Relaxed structures: Fm-3m Mg2Ge(111) on F-43m GaAs(110)

5 cells of Mg2Ge(111) on 4 of GaAs(110), with [1-21] along [1-10]; the film is strained by +2.9% and +0.8% in the plane and −0.7% along its normal. The learned potential PET-MAD placed the film on the substrate, for up to three pairs of terminations. DFT then relaxed up to 6 Å on each side of the interface, with the rest of the substrate held and the rest of the film rigid, and the same atoms of each slab alone.

The interface (48 As, 48 Ga, 35 Ge and 70 Mg atoms), relaxed in r2SCAN+rVV10:
201
Lattice="-7.9899 0 0 -3.9949 -11.2994 0 0 0 61.44" pbc="T T F"
As -7.998 -10.071 6.768
As -4.003 -10.071 6.768
As -7.998 -4.421 6.768
As -4.003 -4.421 6.768
Ga -9.995 -8.879 7.437
Ga -6 -8.879 7.437
Ga -6 -3.229 7.437
Ga -2.005 -3.229 7.437
Ga -7.991 -11.285 8.921
Ga -3.996 -11.285 8.921
Ga -7.991 -5.635 8.921
Ga -3.996 -5.635 8.921
As -9.99 -7.053 9.021
As -5.995 -7.053 9.021
As -5.995 -1.403 9.021
As -2 -1.403 9.021
As -7.991 -9.912 10.987
As -3.996 -9.912 10.987
Ga -9.988 -8.489 11.019
Ga -5.992 -8.489 11.019
As -7.991 -4.263 10.987
As -3.996 -4.263 10.987
Ga -5.992 -2.839 11.019
Ga -1.998 -2.839 11.019
As -9.987 -7.062 13.001
As -5.992 -7.062 13.001
Ga -7.99 -5.65 13.001
Ga -3.995 -5.65 13.001
As -5.992 -1.412 13.001
As -1.998 -1.412 13.001
Ga -3.995 0 13.001
Ga 0 0 13.001
As -7.99 -9.887 14.998
As -3.995 -9.887 14.998
Ga -9.987 -8.475 14.998
Ga -5.992 -8.475 14.998
As -7.99 -4.237 14.998
As -3.995 -4.237 14.998
Ga -5.992 -2.825 14.998
Ga -1.998 -2.825 14.998
As -9.987 -7.062 16.996
As -5.992 -7.062 16.996
Ga -7.99 -5.65 16.996
Ga -3.995 -5.65 16.996
As -5.992 -1.412 16.996
As -1.998 -1.412 16.996
Ga -3.995 0 16.996
Ga 0 0 16.996
As -7.99 -9.887 18.993
As -3.995 -9.887 18.993
Ga -9.987 -8.475 18.993
Ga -5.992 -8.475 18.993
As -7.99 -4.237 18.993
As -3.995 -4.237 18.993
Ga -5.992 -2.825 18.993
Ga -1.998 -2.825 18.993
As -9.987 -7.062 20.991
As -5.992 -7.062 20.991
Ga -7.99 -5.65 20.991
Ga -3.995 -5.65 20.991
As -5.992 -1.412 20.991
As -1.998 -1.412 20.991
Ga -3.995 0 20.991
Ga 0 0 20.991
As -7.99 -9.887 22.988
As -3.995 -9.887 22.988
Ga -9.987 -8.475 22.988
Ga -5.992 -8.475 22.988
As -7.99 -4.237 22.988
As -3.995 -4.237 22.988
Ga -5.992 -2.825 22.988
Ga -1.998 -2.825 22.988
Ga -8.001 -11.265 25.045
As -9.995 -7.054 24.961
As -5.992 -7.062 24.973
Ga -7.995 -5.664 24.965
Ga -3.996 -5.631 25.036
As -5.978 -1.421 24.971
As -2.008 -1.389 24.967
Ga -7.977 -0.015 24.969
As -3.982 -9.849 26.943
Ga -6.02 -8.507 26.941
Ga -5.967 -2.853 26.947
Ga -2.017 -2.802 26.945
Ga -9.971 -8.418 26.972
As -8.008 -4.222 26.955
As -8.019 -9.897 27.111
As -3.967 -4.256 27.096
Ga -7.991 -5.984 28.616
Ga -8.06 -0.26 28.625
As -5.933 -7.126 28.922
As -6.04 -1.518 28.953
As -10.019 -7.216 29.104
As -2.06 -1.571 29.058
Ga -4.043 -0.139 29.143
Ga -3.998 -5.632 29.211
Mg -9.569 -9.166 31.069
Mg -5.675 -2.69 31.231
Mg -9.434 -4.96 31.325
Mg -5.648 -7.348 31.431
Mg -1.488 -0.465 31.407
Ge -4.192 -4.953 31.823
Ge -4.229 -0.292 31.936
Ge -4.18 -9.499 32.08
Ge -8.197 -2.729 32.234
Ge -8.202 -7.163 32.309
Mg -2.871 -2.706 32.912
Mg -2.85 -7.221 33.046
Mg -6.837 -0.375 32.998
Mg -6.933 -9.463 33.069
Mg -6.901 -4.937 33.085
Mg -4.213 -9.496 34.838
Mg -4.203 -4.949 34.883
Mg -8.199 -2.694 34.89
Mg -4.215 -0.392 34.867
Mg -8.198 -7.186 34.954
Ge -2.913 -2.675 35.714
Ge -6.869 -9.478 35.806
Ge -2.91 -7.193 35.784
Ge -6.829 -4.939 35.819
Ge -6.853 -0.427 35.778
Mg -9.537 -9.462 36.694
Mg -5.542 -7.202 36.694
Mg -9.537 -4.942 36.694
Mg -5.542 -2.683 36.694
Mg -1.547 -0.423 36.694
Mg -6.877 -9.462 38.525
Mg -2.882 -7.202 38.525
Mg -6.877 -4.942 38.525
Mg -2.882 -2.682 38.525
Mg -6.877 -0.422 38.525
Ge -9.538 -9.462 39.429
Ge -5.543 -7.202 39.429
Ge -9.538 -4.942 39.429
Ge -5.543 -2.682 39.429
Ge -1.548 -0.422 39.429
Mg -4.211 -9.462 40.331
Mg -8.206 -7.202 40.331
Mg -4.211 -4.942 40.331
Mg -8.206 -2.683 40.331
Mg -4.211 -0.423 40.331
Mg -9.54 -9.462 42.162
Mg -5.545 -7.202 42.162
Mg -9.54 -4.942 42.162
Mg -5.545 -2.682 42.162
Mg -1.55 -0.422 42.162
Ge -4.212 -9.462 43.066
Ge -8.207 -7.202 43.066
Ge -4.212 -4.942 43.066
Ge -8.207 -2.682 43.066
Ge -4.212 -0.422 43.066
Mg -6.874 -9.462 43.968
Mg -2.879 -7.202 43.968
Mg -6.874 -4.942 43.968
Mg -2.879 -2.683 43.968
Mg -6.874 -0.423 43.968
Mg -4.213 -9.462 45.799
Mg -8.208 -7.202 45.799
Mg -4.213 -4.942 45.799
Mg -8.208 -2.682 45.799
Mg -4.213 -0.422 45.799
Ge -6.875 -9.462 46.703
Ge -2.88 -7.202 46.703
Ge -6.875 -4.942 46.703
Ge -2.88 -2.682 46.703
Ge -6.875 -0.422 46.703
Mg -9.537 -9.462 47.605
Mg -5.542 -7.202 47.605
Mg -9.537 -4.942 47.605
Mg -5.542 -2.683 47.605
Mg -1.547 -0.423 47.605
Mg -6.877 -9.462 49.437
Mg -2.882 -7.202 49.437
Mg -6.877 -4.942 49.437
Mg -2.882 -2.682 49.437
Mg -6.877 -0.422 49.437
Ge -9.539 -9.462 50.321
Ge -5.544 -7.202 50.321
Ge -9.539 -4.942 50.321
Ge -5.544 -2.682 50.321
Ge -1.549 -0.423 50.321
Mg -4.211 -9.463 51.252
Mg -8.206 -7.203 51.252
Mg -4.211 -4.943 51.252
Mg -8.206 -2.683 51.252
Mg -4.211 -0.423 51.252
Mg -9.546 -9.462 53.045
Mg -5.551 -7.203 53.045
Mg -9.546 -4.943 53.045
Mg -5.551 -2.683 53.045
Mg -1.556 -0.423 53.045
Ge -4.227 -9.464 54.035
Ge -8.222 -7.204 54.035
Ge -4.227 -4.944 54.035
Ge -8.222 -2.685 54.035
Ge -4.227 -0.425 54.035
Mg -6.888 -9.462 54.687
Mg -2.893 -7.202 54.687
Mg -6.888 -4.942 54.687
Mg -2.893 -2.682 54.687
Mg -6.888 -0.422 54.687

The strained slab of Fm-3m Mg2Ge(111) alone (35 Ge and 70 Mg atoms), relaxed in r2SCAN+rVV10:
105
Lattice="-7.9899 0 0 -3.9949 -11.2994 0 0 0 38.4" pbc="T T F"
Mg -9.532 -9.461 7.576
Mg -5.534 -7.203 7.574
Mg -9.529 -4.943 7.575
Mg -5.538 -2.686 7.575
Mg -1.541 -0.425 7.576
Ge -4.203 -9.464 8.239
Ge -8.196 -7.204 8.239
Ge -4.2 -4.944 8.24
Ge -8.197 -2.685 8.24
Ge -4.204 -0.424 8.239
Mg -6.868 -9.462 9.227
Mg -2.875 -7.202 9.226
Mg -6.867 -4.945 9.226
Mg -2.874 -2.682 9.226
Mg -6.871 -0.424 9.225
Mg -4.213 -9.459 11.019
Mg -8.208 -7.2 11.019
Mg -4.213 -4.94 11.018
Mg -8.207 -2.681 11.019
Mg -4.212 -0.42 11.018
Ge -6.876 -9.46 11.949
Ge -2.881 -7.2 11.949
Ge -6.876 -4.94 11.949
Ge -2.881 -2.68 11.949
Ge -6.876 -0.42 11.949
Mg -9.538 -9.459 12.833
Mg -5.543 -7.199 12.833
Mg -9.538 -4.94 12.833
Mg -5.543 -2.68 12.833
Mg -1.548 -0.42 12.833
Mg -6.878 -9.459 14.664
Mg -2.883 -7.199 14.664
Mg -6.878 -4.939 14.664
Mg -2.883 -2.679 14.664
Mg -6.878 -0.419 14.664
Ge -9.539 -9.459 15.568
Ge -5.544 -7.199 15.568
Ge -9.539 -4.939 15.568
Ge -5.544 -2.679 15.568
Ge -1.549 -0.42 15.568
Mg -4.212 -9.459 16.47
Mg -8.207 -7.199 16.47
Mg -4.212 -4.94 16.47
Mg -8.207 -2.68 16.47
Mg -4.212 -0.42 16.47
Mg -9.541 -9.459 18.302
Mg -5.546 -7.199 18.302
Mg -9.541 -4.939 18.302
Mg -5.546 -2.679 18.302
Mg -1.551 -0.419 18.302
Ge -4.212 -9.459 19.205
Ge -8.207 -7.199 19.205
Ge -4.212 -4.939 19.205
Ge -8.207 -2.679 19.205
Ge -4.212 -0.42 19.205
Mg -6.875 -9.459 20.108
Mg -2.88 -7.199 20.108
Mg -6.875 -4.94 20.108
Mg -2.88 -2.68 20.108
Mg -6.875 -0.42 20.108
Mg -4.214 -9.459 21.939
Mg -8.209 -7.199 21.939
Mg -4.214 -4.939 21.939
Mg -8.209 -2.679 21.939
Mg -4.214 -0.419 21.939
Ge -6.876 -9.459 22.842
Ge -2.881 -7.199 22.842
Ge -6.876 -4.939 22.842
Ge -2.881 -2.679 22.842
Ge -6.876 -0.42 22.842
Mg -9.538 -9.459 23.745
Mg -5.543 -7.199 23.745
Mg -9.538 -4.94 23.745
Mg -5.543 -2.68 23.745
Mg -1.548 -0.42 23.745
Mg -6.878 -9.459 25.576
Mg -2.883 -7.199 25.576
Mg -6.878 -4.939 25.576
Mg -2.883 -2.679 25.576
Mg -6.878 -0.419 25.576
Ge -9.54 -9.459 26.461
Ge -5.545 -7.199 26.461
Ge -9.54 -4.939 26.461
Ge -5.545 -2.68 26.461
Ge -1.55 -0.42 26.461
Mg -4.211 -9.46 27.391
Mg -8.207 -7.2 27.391
Mg -4.212 -4.94 27.391
Mg -8.207 -2.68 27.391
Mg -4.212 -0.42 27.391
Mg -9.546 -9.46 29.184
Mg -5.551 -7.2 29.184
Mg -9.546 -4.94 29.184
Mg -5.551 -2.68 29.184
Mg -1.556 -0.42 29.184
Ge -4.228 -9.461 30.175
Ge -8.223 -7.202 30.175
Ge -4.228 -4.942 30.175
Ge -8.223 -2.682 30.175
Ge -4.228 -0.422 30.175
Mg -6.889 -9.459 30.826
Mg -2.894 -7.199 30.826
Mg -6.889 -4.939 30.826
Mg -2.894 -2.679 30.826
Mg -6.889 -0.419 30.826
